Relaxed structures: Cu2HgO4

In Cu2HgO4, one Hg atom in 4 was replaced by Zn, Ga or Ag. All runs used one cell of 28 atoms, in which the atoms and the lattice relaxed.

Cu2HgO4 (I41/a), relaxed in r2SCAN (our DFT code):
{"group": "I4_1/a", "origin": 2, "cell": {"a": 5.762, "c": 9.349}, "sites": [["Cu", "8c", 0, 0, 0], ["Hg", "4b", 0, 0.25, 0.625], ["O", "16f", 0.1368, 0.479, 0.8241]]}

Cu2HgO4 (I41/a), relaxed in PBEsol (our DFT code):
{"group": "I4_1/a", "origin": 2, "cell": {"a": 5.732, "c": 9.368}, "sites": [["Cu", "8c", 0, 0, 0], ["Hg", "4b", 0, 0.25, 0.625], ["O", "16f", 0.1406, 0.4766, 0.8252]]}

Cu2HgO4 (I41/a), relaxed in r2SCAN+D3(BJ)-ATM (our DFT code):
{"group": "I4_1/a", "origin": 2, "cell": {"a": 5.741, "c": 9.345}, "sites": [["Cu", "8c", 0, 0, 0], ["Hg", "4b", 0, 0.25, 0.625], ["O", "16f", 0.1363, 0.4781, 0.8239]]}

Cu2HgO4 (I41/a), relaxed in HSEsol (our DFT code):
{"group": "I4_1/a", "origin": 2, "cell": {"a": 5.731, "c": 9.138}, "sites": [["Cu", "8c", 0, 0, 0], ["Hg", "4b", 0, 0.25, 0.625], ["O", "16f", 0.1302, 0.4816, 0.8208]]}

Cu2HgO4 (I41/a), relaxed in HSE06 (our DFT code):
{"group": "I4_1/a", "origin": 2, "cell": {"a": 5.821, "c": 9.184}, "sites": [["Cu", "8c", 0, 0, 0], ["Hg", "4b", 0, 0.25, 0.625], ["O", "16f", 0.1287, 0.4836, 0.8199]]}

Cu2HgO4 (I41/a), relaxed in vdW-DF (SIESTA):
{"group": "I4_1/a", "origin": 2, "cell": {"a": 5.906, "c": 9.728}, "sites": [["Cu", "8c", 0, 0, 0], ["Hg", "4b", 0, 0.25, 0.625], ["O", "16f", 0.1425, 0.475, 0.826]]}

Zn substituting for Hg in Cu2HgO4 (I41/a), 1 in 4, relaxed in r2SCAN (our DFT code):
{"group": "P-4", "cell": {"a": 5.662, "c": 9.349}, "sites": [["Cu", "4h", 0.0118, 0.7427, 0.377], ["Cu", "4h", 0.2528, 0.5024, 0.1267], ["Hg", "1a", 0, 0, 0], ["Hg", "2g", 0, 0.5, 0.7457], ["O", "4h", 0.1263, 0.2327, 0.201], ["O", "4h", 0.1684, 0.7251, 0.5476], ["O", "4h", 0.2241, 0.3665, 0.9499], ["O", "4h", 0.291, 0.6351, 0.3043], ["Zn", "1d", 0.5, 0.5, 0.5]]}

Zn substituting for Hg in Cu2HgO4 (I41/a), 1 in 4, relaxed in PBEsol (our DFT code):
{"group": "P-4", "cell": {"a": 5.633, "c": 9.377}, "sites": [["Cu", "4h", 0.011, 0.7424, 0.3772], ["Cu", "4h", 0.2524, 0.5022, 0.1266], ["Hg", "1a", 0, 0, 0], ["Hg", "2g", 0, 0.5, 0.7456], ["O", "4h", 0.1311, 0.2297, 0.2025], ["O", "4h", 0.1732, 0.7223, 0.5461], ["O", "4h", 0.2219, 0.3618, 0.9513], ["O", "4h", 0.2922, 0.6391, 0.3027], ["Zn", "1d", 0.5, 0.5, 0.5]]}

Zn substituting for Hg in Cu2HgO4 (I41/a), 1 in 4, relaxed in r2SCAN+D3(BJ)-ATM (our DFT code):
{"group": "P-4", "cell": {"a": 5.641, "c": 9.343}, "sites": [["Cu", "4h", 0.0118, 0.7428, 0.377], ["Cu", "4h", 0.2528, 0.5024, 0.1267], ["Hg", "1a", 0, 0, 0], ["Hg", "2g", 0, 0.5, 0.7456], ["O", "4h", 0.126, 0.2319, 0.201], ["O", "4h", 0.1683, 0.7243, 0.5477], ["O", "4h", 0.2233, 0.3669, 0.9498], ["O", "4h", 0.2918, 0.6348, 0.3045], ["Zn", "1d", 0.5, 0.5, 0.5]]}

Zn substituting for Hg in Cu2HgO4 (I41/a), 1 in 4, relaxed in HSEsol (our DFT code):
{"group": "P-4", "cell": {"a": 5.654, "c": 9.099}, "sites": [["Cu", "4h", 0.0116, 0.7443, 0.3769], ["Cu", "4h", 0.2532, 0.5023, 0.1272], ["Hg", "1a", 0, 0, 0], ["Hg", "2g", 0, 0.5, 0.7474], ["O", "4h", 0.1181, 0.2365, 0.1964], ["O", "4h", 0.1528, 0.7297, 0.5534], ["O", "4h", 0.2277, 0.3752, 0.9457], ["O", "4h", 0.288, 0.6271, 0.31], ["Zn", "1d", 0.5, 0.5, 0.5]]}

Zn substituting for Hg in Cu2HgO4 (I41/a), 1 in 4, relaxed in HSE06 (our DFT code):
{"group": "P-4", "cell": {"a": 5.768, "c": 9.081}, "sites": [["Cu", "4h", 0.0118, 0.7452, 0.3769], ["Cu", "4h", 0.2536, 0.5021, 0.1277], ["Hg", "1a", 0, 0, 0], ["Hg", "2g", 0, 0.5, 0.7472], ["O", "4h", 0.1131, 0.2405, 0.1938], ["O", "4h", 0.144, 0.7344, 0.557], ["O", "4h", 0.2316, 0.3791, 0.9435], ["O", "4h", 0.2851, 0.6225, 0.3135], ["Zn", "1d", 0.5, 0.5, 0.5]]}

Zn substituting for Hg in Cu2HgO4 (I41/a), 1 in 4, relaxed in vdW-DF (SIESTA):
{"group": "P-4", "cell": {"a": 5.812, "c": 9.71}, "sites": [["Cu", "4h", 0.0098, 0.7426, 0.3773], ["Cu", "4h", 0.2524, 0.5016, 0.1266], ["Hg", "1a", 0, 0, 0], ["Hg", "2g", 0, 0.5, 0.7453], ["O", "4h", 0.133, 0.2276, 0.2029], ["O", "4h", 0.1719, 0.7201, 0.5462], ["O", "4h", 0.2211, 0.3611, 0.9512], ["O", "4h", 0.2921, 0.6384, 0.3029], ["Zn", "1d", 0.5, 0.5, 0.5]]}

Ga substituting for Hg in Cu2HgO4 (I41/a), 1 in 4, relaxed in r2SCAN (our DFT code):
28
Lattice="-0.032 5.5912 0 5.5812 -0.032 0 0 0 -9.5323" pbc="T T T"
Hg 2.759 2.785 -9.526
O 3.875 0.732 -9.017
O 1.644 4.838 -9.017
Cu 5.468 1.303 -8.291
Cu 0.051 4.267 -8.291
O 1.566 1.696 -7.527
O 3.953 3.874 -7.527
Ga 2.775 -0.011 -7.387
O 4.441 1.193 -6.736
O 1.078 4.377 -6.736
Cu 1.455 2.714 -5.953
Cu 4.064 2.856 -5.953
O 1.958 1.14 -5.19
O 3.561 4.43 -5.19
Hg 5.566 -0.027 -4.793
O 4.257 2.055 -4.31
O 1.262 3.515 -4.31
Cu 2.744 1.373 -3.555
Cu 2.774 4.198 -3.555
O 1.202 0.768 -2.805
O 4.316 4.803 -2.805
Hg 5.55 2.769 -2.373
O 3.538 1.527 -1.908
O 1.981 4.044 -1.908
Cu 1.4 0.004 -1.159
Cu 4.118 5.566 -1.159
O 0.68 1.51 -0.416
O 4.838 4.06 -0.416

Ga substituting for Hg in Cu2HgO4 (I41/a), 1 in 4, relaxed in PBEsol (our DFT code):
28
Lattice="-0.0185 5.5821 0 5.576 -0.0185 0 0 0 -9.4723" pbc="T T T"
Hg 2.763 2.787 -9.459
O 3.871 0.747 -8.949
O 1.655 4.827 -8.949
Cu 5.47 1.312 -8.239
Cu 0.057 4.262 -8.239
O 1.573 1.717 -7.501
O 3.954 3.858 -7.501
Ga 2.773 -0.004 -7.231
O 4.464 1.188 -6.676
O 1.063 4.386 -6.676
Cu 1.452 2.713 -5.926
Cu 4.075 2.861 -5.926
O 1.98 1.124 -5.197
O 3.547 4.451 -5.197
Hg 5.561 -0.013 -4.745
O 4.273 2.068 -4.279
O 1.253 3.507 -4.279
Cu 2.755 1.374 -3.545
Cu 2.772 4.2 -3.545
O 1.204 0.775 -2.8
O 4.323 4.8 -2.8
Hg 5.551 2.778 -2.356
O 3.543 1.544 -1.895
O 1.983 4.03 -1.895
Cu 1.4 0.005 -1.149
Cu 4.145 -0.012 -1.149
O 0.684 1.519 -0.423
O 4.843 4.055 -0.423

Ga substituting for Hg in Cu2HgO4 (I41/a), 1 in 4, relaxed in r2SCAN+D3(BJ)-ATM (our DFT code):
28
Lattice="-0.0277 5.5734 0 5.5664 -0.0277 0 0 0 -9.5073" pbc="T T T"
Hg 2.754 2.778 -9.494
O 3.862 0.73 -8.988
O 1.646 4.827 -8.988
Cu 5.454 1.303 -8.27
Cu 0.054 4.253 -8.27
O 1.566 1.699 -7.514
O 3.942 3.858 -7.514
Ga 2.768 -0.008 -7.334
O 4.437 1.186 -6.713
O 1.071 4.37 -6.713
Cu 1.45 2.706 -5.94
Cu 4.058 2.851 -5.94
O 1.967 1.129 -5.191
O 3.541 4.428 -5.191
Hg 5.551 -0.022 -4.782
O 4.253 2.059 -4.295
O 1.255 3.497 -4.295
Cu 2.741 1.369 -3.549
Cu 2.767 4.188 -3.549
O 1.198 0.76 -2.805
O 4.31 4.797 -2.805
Hg 5.537 2.764 -2.365
O 3.522 1.53 -1.899
O 1.986 4.026 -1.899
Cu 1.397 0.003 -1.156
Cu 4.138 -0.02 -1.156
O 0.674 1.51 -0.42
O 4.834 4.047 -0.42

Ga substituting for Hg in Cu2HgO4 (I41/a), 1 in 4, relaxed in HSE06 (our DFT code):
28
Lattice="-0.0371 5.6096 0 5.5956 -0.0371 0 0 0 -9.4821" pbc="T T T"
O 3.893 0.731 -8.968
O 1.635 4.853 -8.968
Cu 5.48 1.306 -8.249
Cu 0.048 4.277 -8.249
O 1.561 1.706 -7.488
O 3.967 3.877 -7.488
Ga 2.782 -0.013 -7.379
O 4.461 1.211 -6.698
O 1.067 4.373 -6.698
Cu 1.453 2.72 -5.916
Cu 4.074 2.863 -5.916
O 1.949 1.158 -5.156
O 3.578 4.426 -5.156
Hg 5.58 -0.032 -4.763
O 4.249 2.063 -4.282
O 1.279 3.521 -4.282
Cu 2.743 1.378 -3.533
Cu 2.784 4.206 -3.533
O 1.212 0.763 -2.792
O 4.316 4.821 -2.792
Hg 5.562 2.773 -2.362
O 3.538 1.517 -1.894
O 1.99 4.067 -1.894
Cu 1.405 0.002 -1.155
Cu 4.16 -0.028 -1.155
O 0.683 1.5 -0.419
O 4.845 4.083 -0.419
Hg 2.764 2.792 -0.004

Ga substituting for Hg in Cu2HgO4 (I41/a), 1 in 4, relaxed in vdW-DF (SIESTA):
28
Lattice="-0.02 5.7602 0 5.7551 -0.02 0 0 0 -9.816" pbc="T T T"
Hg 2.852 2.876 -9.795
O 4.001 0.77 -9.274
O 1.703 4.981 -9.274
Cu 5.658 1.356 -8.536
Cu 0.045 4.396 -8.536
O 1.646 1.782 -7.774
O 4.057 3.969 -7.774
Ga 2.862 -0.004 -7.544
O 4.622 1.204 -6.915
O 1.082 4.548 -6.915
Cu 1.499 2.815 -6.138
Cu 4.205 2.937 -6.138
O 2.047 1.176 -5.375
O 3.656 4.576 -5.375
Hg 5.739 -0.014 -4.93
O 4.426 2.112 -4.435
O 1.277 3.64 -4.435
Cu 2.845 1.421 -3.668
Cu 2.858 4.33 -3.668
O 1.237 0.803 -2.903
O 4.467 4.948 -2.903
Hg 5.729 2.866 -2.438
O 3.659 1.596 -1.96
O 2.044 4.156 -1.96
Cu 1.444 0.01 -1.192
Cu 4.26 5.741 -1.192
O 0.722 1.583 -0.434
O 4.981 4.168 -0.434

Ag substituting for Hg in Cu2HgO4 (I41/a), 1 in 4, spin-polarized, relaxed in r2SCAN (our DFT code):
{"group": "P-4", "cell": {"a": 5.699, "c": 9.461}, "sites": [["Ag", "1d", 0.5, 0.5, 0.5], ["Cu", "4h", 0.0009, 0.7471, 0.3749], ["Cu", "4h", 0.2497, 0.5011, 0.1247], ["Hg", "1a", 0, 0, 0], ["Hg", "2g", 0, 0.5, 0.7485], ["O", "4h", 0.1418, 0.2275, 0.2025], ["O", "4h", 0.1557, 0.7245, 0.5446], ["O", "4h", 0.226, 0.359, 0.9518], ["O", "4h", 0.2732, 0.642, 0.2969]]}

Ag substituting for Hg in Cu2HgO4 (I41/a), 1 in 4, spin-polarized, relaxed in PBEsol (our DFT code):
{"group": "P-4", "cell": {"a": 5.675, "c": 9.46}, "sites": [["Ag", "1d", 0.5, 0.5, 0.5], ["Cu", "4h", 0.0011, 0.7471, 0.3751], ["Cu", "4h", 0.2499, 0.5008, 0.1248], ["Hg", "1a", 0, 0, 0], ["Hg", "2g", 0, 0.5, 0.7483], ["O", "4h", 0.144, 0.2252, 0.2029], ["O", "4h", 0.1593, 0.7225, 0.5441], ["O", "4h", 0.224, 0.3561, 0.9522], ["O", "4h", 0.2761, 0.6431, 0.2972]]}

Ag substituting for Hg in Cu2HgO4 (I41/a), 1 in 4, spin-polarized, relaxed in r2SCAN+D3(BJ)-ATM (our DFT code):
{"group": "P-4", "cell": {"a": 5.68, "c": 9.453}, "sites": [["Ag", "1d", 0.5, 0.5, 0.5], ["Cu", "4h", 0.001, 0.7471, 0.3749], ["Cu", "4h", 0.2497, 0.5011, 0.1246], ["Hg", "1a", 0, 0, 0], ["Hg", "2g", 0, 0.5, 0.7485], ["O", "4h", 0.1411, 0.2266, 0.2022], ["O", "4h", 0.1556, 0.7235, 0.5448], ["O", "4h", 0.2251, 0.3596, 0.9515], ["O", "4h", 0.2743, 0.6412, 0.2972]]}

Ag substituting for Hg in Cu2HgO4 (I41/a), 1 in 4, spin-polarized, relaxed in HSEsol (our DFT code):
{"group": "P-4", "cell": {"a": 5.635, "c": 9.34}, "sites": [["Ag", "1d", 0.5, 0.5, 0.5], ["Cu", "4h", 0.0011, 0.7459, 0.3748], ["Cu", "4h", 0.2491, 0.5022, 0.1243], ["Hg", "1a", 0, 0, 0], ["Hg", "2g", 0, 0.5, 0.749], ["O", "4h", 0.1404, 0.2295, 0.2023], ["O", "4h", 0.1586, 0.7233, 0.544], ["O", "4h", 0.2263, 0.3609, 0.9516], ["O", "4h", 0.2718, 0.6443, 0.2959]]}

Ag substituting for Hg in Cu2HgO4 (I41/a), 1 in 4, spin-polarized, relaxed in HSE06 (our DFT code):
{"group": "P-4", "cell": {"a": 5.712, "c": 9.423}, "sites": [["Ag", "1d", 0.5, 0.5, 0.5], ["Cu", "4h", 0.001, 0.7461, 0.3747], ["Cu", "4h", 0.2491, 0.5024, 0.1243], ["Hg", "1a", 0, 0, 0], ["Hg", "2g", 0, 0.5, 0.7491], ["O", "4h", 0.1418, 0.2311, 0.2028], ["O", "4h", 0.1585, 0.7251, 0.5437], ["O", "4h", 0.2276, 0.3595, 0.9523], ["O", "4h", 0.2702, 0.6462, 0.2951]]}

Ag substituting for Hg in Cu2HgO4 (I41/a), 1 in 4, spin-polarized, relaxed in vdW-DF (SIESTA):
{"group": "P-4", "cell": {"a": 5.876, "c": 9.765}, "sites": [["Ag", "1d", 0.5, 0.5, 0.5], ["Cu", "4h", 0.0007, 0.2518, 0.3749], ["Cu", "4h", 0.2498, 0.5003, 0.1247], ["Hg", "1a", 0, 0, 0], ["Hg", "2g", 0, 0.5, 0.7485], ["O", "4h", 0.1439, 0.2236, 0.2018], ["O", "4h", 0.1522, 0.7222, 0.5457], ["O", "4h", 0.2236, 0.3568, 0.9513], ["O", "4h", 0.2746, 0.6418, 0.2981]]}
